Relaxed structures: Fm-3m SrF2(110) on R-3m KPrS2(10-14)

3 cells of SrF2(110) on 2 of KPrS2(10-14), with [1-10] along [1-210]; the film is strained by +3.0% and +1.2% in the plane and −1.9% along its normal. The learned potential PET-MAD placed the film on the substrate, for up to three pairs of terminations. DFT then relaxed up to 6 Å on each side of the interface, with the rest of the substrate held and the rest of the film rigid, and the same atoms of each slab alone.

The interface (54 F, 12 K, 12 Pr, 24 S and 27 Sr atoms), relaxed in r2SCAN+rVV10:
129
Lattice="4.2073 0 0 0 17.5354 0 0 0 48" pbc="T T F"
S 0.002 1.022 6.97
K 2.106 7.359 7.037
S 0.002 9.79 6.97
K 2.106 16.127 7.037
Pr 2.103 2.86 7.221
Pr 2.103 11.628 7.221
S 4.207 4.882 7.265
S 4.207 13.65 7.265
S 2.102 3.033 10.027
S 2.102 11.8 10.027
K 4.205 0.628 10.142
Pr 4.205 5.048 10.13
K 4.205 9.396 10.142
Pr 4.205 13.815 10.13
S 2.098 7.008 10.29
S 2.098 15.776 10.29
S 0 5.134 13.056
S 0 13.902 13.056
K 2.104 2.711 13.209
Pr 2.104 7.095 13.209
K 2.104 11.479 13.209
Pr 2.104 15.863 13.209
S 0 0.288 13.363
S 0 9.056 13.363
S 2.104 7.153 16.089
S 2.104 15.921 16.089
Pr 0 0.346 16.242
K 0 4.73 16.242
Pr 0 9.114 16.242
K 0 13.498 16.242
S 2.104 2.307 16.396
S 2.104 11.075 16.396
S 4.205 0.36 19.1
Pr 2.102 2.313 19.241
S 4.206 9.168 19.16
K 2.102 6.737 19.267
Pr 2.102 11.127 19.317
K 2.102 15.485 19.259
S 4.205 4.271 19.368
S 4.205 13.089 19.527
S 2.1 2.334 22.119
K 4.204 0.056 22.209
Pr 4.204 4.262 22.191
S 2.1 11.249 22.205
S 2.1 6.185 22.361
Pr 4.204 13.316 22.416
S 2.1 15.195 22.421
K 4.204 8.623 22.52
F 4.203 3.976 24.653
F 4.203 12.512 24.744
F 4.202 0.593 24.922
F 4.203 9.69 25.058
Sr 2.099 10.992 25.087
F 4.203 15.418 25.102
Sr 2.099 16.727 25.059
Sr 2.099 5.41 25.172
F 4.203 6.641 25.235
Sr 4.202 2.228 26.775
F 2.099 0.818 26.936
F 2.099 3.7 26.897
F 2.099 12.51 26.956
Sr 4.202 13.955 26.961
Sr 4.202 8.168 27.052
F 2.099 9.574 27.056
F 2.099 15.343 27.056
F 2.099 6.775 27.153
F 4.202 0.809 28.923
F 4.202 3.714 28.912
Sr 2.099 5.157 28.996
F 4.202 6.6 29.029
F 4.202 9.648 29.038
Sr 2.099 11.056 29.019
F 4.202 12.479 28.978
F 4.202 15.449 28.986
Sr 2.099 16.905 28.975
F 2.099 0.831 30.982
Sr 4.202 2.27 30.982
F 2.098 3.709 30.982
F 2.099 6.676 30.982
Sr 4.202 8.115 30.982
F 2.098 9.554 30.982
F 2.099 12.522 30.982
Sr 4.202 13.96 30.982
F 2.098 15.399 30.982
F 4.202 0.786 32.985
F 4.202 3.754 32.985
Sr 2.099 5.193 32.985
F 4.202 6.631 32.985
F 4.202 9.599 32.985
Sr 2.099 11.038 32.985
F 4.202 12.476 32.985
F 4.202 15.444 32.985
Sr 2.099 16.883 32.985
F 2.099 0.831 34.988
Sr 4.202 2.27 34.988
F 2.098 3.709 34.988
F 2.099 6.676 34.988
Sr 4.202 8.115 34.988
F 2.098 9.554 34.988
F 2.099 12.522 34.988
Sr 4.202 13.96 34.988
F 2.098 15.399 34.988
F 4.202 0.787 37.005
F 4.203 3.751 37.006
Sr 2.098 5.192 36.968
F 4.202 6.632 37.005
F 4.203 9.596 37.006
Sr 2.098 11.037 36.968
F 4.202 12.477 37.005
F 4.203 15.441 37.006
Sr 2.098 16.883 36.968
F 2.099 0.837 38.97
F 2.099 3.703 38.971
F 2.099 6.683 38.97
F 2.099 9.548 38.971
F 2.099 12.528 38.97
F 2.099 15.393 38.971
Sr 4.2 2.271 39.066
Sr 4.2 8.116 39.066
Sr 4.2 13.961 39.066
Sr 2.099 5.192 40.836
Sr 2.099 11.037 40.836
Sr 2.099 16.883 40.836
F 4.204 0.684 40.96
F 4.205 3.854 40.966
F 4.204 6.53 40.96
F 4.205 9.699 40.966
F 4.204 12.375 40.96
F 4.205 15.544 40.966

The strained slab of Fm-3m SrF2(110) alone (54 F and 27 Sr atoms), relaxed in r2SCAN+rVV10:
81
Lattice="4.2073 0 0 0 17.5354 0 0 0 30.24" pbc="T T F"
F 4.197 0.646 7.145
F 4.197 3.816 7.14
F 4.197 6.491 7.145
F 4.197 9.661 7.14
F 4.197 12.336 7.145
F 4.197 15.506 7.14
Sr 2.092 5.154 7.268
Sr 2.092 10.999 7.268
Sr 2.092 16.844 7.268
Sr 4.194 2.232 9.039
Sr 4.194 8.077 9.039
Sr 4.194 13.922 9.039
F 2.092 0.799 9.134
F 2.091 3.664 9.133
F 2.092 6.644 9.134
F 2.091 9.509 9.133
F 2.092 12.489 9.134
F 2.091 15.354 9.133
F 4.195 0.749 11.1
F 4.196 3.712 11.1
Sr 2.091 5.153 11.136
F 4.195 6.594 11.1
F 4.196 9.557 11.1
Sr 2.091 10.998 11.136
F 4.195 12.439 11.1
F 4.196 15.403 11.1
Sr 2.091 16.844 11.136
F 2.091 0.792 13.117
Sr 4.195 2.231 13.117
F 2.091 3.669 13.117
F 2.091 6.637 13.117
Sr 4.195 8.076 13.117
F 2.091 9.515 13.117
F 2.091 12.482 13.117
Sr 4.195 13.921 13.117
F 2.091 15.36 13.117
F 4.195 0.747 15.12
F 4.195 3.715 15.12
Sr 2.091 5.153 15.12
F 4.195 6.592 15.12
F 4.195 9.56 15.12
Sr 2.091 10.998 15.12
F 4.195 12.437 15.12
F 4.195 15.405 15.12
Sr 2.091 16.844 15.12
F 2.091 0.792 17.123
Sr 4.195 2.231 17.123
F 2.091 3.669 17.123
F 2.091 6.637 17.123
Sr 4.195 8.076 17.123
F 2.091 9.515 17.123
F 2.091 12.482 17.123
Sr 4.195 13.921 17.123
F 2.091 15.36 17.123
F 4.195 0.748 19.14
F 4.195 3.712 19.14
Sr 2.09 5.153 19.102
F 4.195 6.593 19.14
F 4.195 9.557 19.14
Sr 2.09 10.998 19.102
F 4.195 12.438 19.14
F 4.195 15.402 19.14
Sr 2.09 16.843 19.102
F 2.092 0.798 21.105
F 2.091 3.663 21.106
F 2.092 6.643 21.105
F 2.091 9.508 21.106
F 2.092 12.488 21.105
F 2.091 15.354 21.106
Sr 4.193 2.231 21.2
Sr 4.193 8.076 21.2
Sr 4.193 13.922 21.2
Sr 2.092 5.153 22.971
Sr 2.092 10.998 22.971
Sr 2.092 16.843 22.971
F 4.197 0.645 23.095
F 4.197 3.815 23.1
F 4.197 6.49 23.095
F 4.197 9.66 23.1
F 4.197 12.335 23.095
F 4.197 15.505 23.1
